Relaxed point defects in CuNb2Te4 (Pm)

Each is one defect in a periodic cell, named by the atoms that it adds and removes. Nearby atoms may have rearranged, and its site needn't be the most stable one. Unless it was free, the lattice is the bulk crystal's, which may come from another functional.

One Cu vacancy (Cu7Nb16Te32), relaxed in r2SCAN+rVV10:
55
Lattice="13.4397 0 -0.0782 8.9254 7.3395 -6.9988 -8.9254 7.3395 6.9988" pbc="T T T"
Te 18.046 7.358 -6.176
Te 11.199 7.361 -6.105
Nb 11.928 5.535 -4.16
Nb 18.675 5.525 -4.21
Nb 11.934 9.188 -4.164
Nb 18.685 9.188 -4.216
Nb 16.16 7.362 -4.11
Nb 9.421 7.356 -4.011
Te 6.832 3.69 -2.592
Te 13.584 3.745 -2.64
Te 6.838 7.357 -2.568
Te 13.571 7.368 -2.613
Te 6.838 11.019 -2.568
Te 13.571 11.007 -2.613
Te 3.423 5.52 -2.083
Te 10.138 5.518 -2.088
Te 3.437 9.188 -2.082
Te 10.158 9.188 -2.079
Cu 12.489 1.848 -1.252
Cu 13.409 7.297 -0.058
Cu 13.409 11.078 -0.058
Cu 6.698 0.032 -0.046
Cu 6.698 3.666 -0.047
Cu 6.708 7.34 -0.025
Cu 6.708 11.037 -0.025
Te 9.121 3.678 0.822
Te 9.15 7.346 0.818
Te 9.15 11.03 0.818
Te 2.274 3.675 0.894
Te 2.407 7.354 0.885
Te 2.407 11.022 0.885
Te -1.101 1.848 1.401
Te 5.556 1.849 1.388
Te -1.116 5.431 1.418
Te 5.573 5.5 1.387
Te -1.125 9.188 1.424
Te 5.592 9.188 1.395
Te -1.116 12.945 1.418
Te 5.573 12.876 1.387
Nb 3.003 5.501 2.839
Nb 9.75 5.511 2.788
Nb 9.726 9.188 2.79
Nb 7.235 3.675 2.889
Nb 0.499 7.307 2.928
Nb 7.252 7.348 2.874
Nb 3.033 9.187 2.875
Nb 7.252 11.028 2.874
Nb 0.499 11.07 2.928
Nb 0.496 3.68 2.988
Te -2.093 7.346 4.407
Te 4.659 7.291 4.359
Te -5.502 5.517 4.916
Te 1.213 5.519 4.91
Te -5.534 9.188 4.917
Te 1.103 9.188 4.878
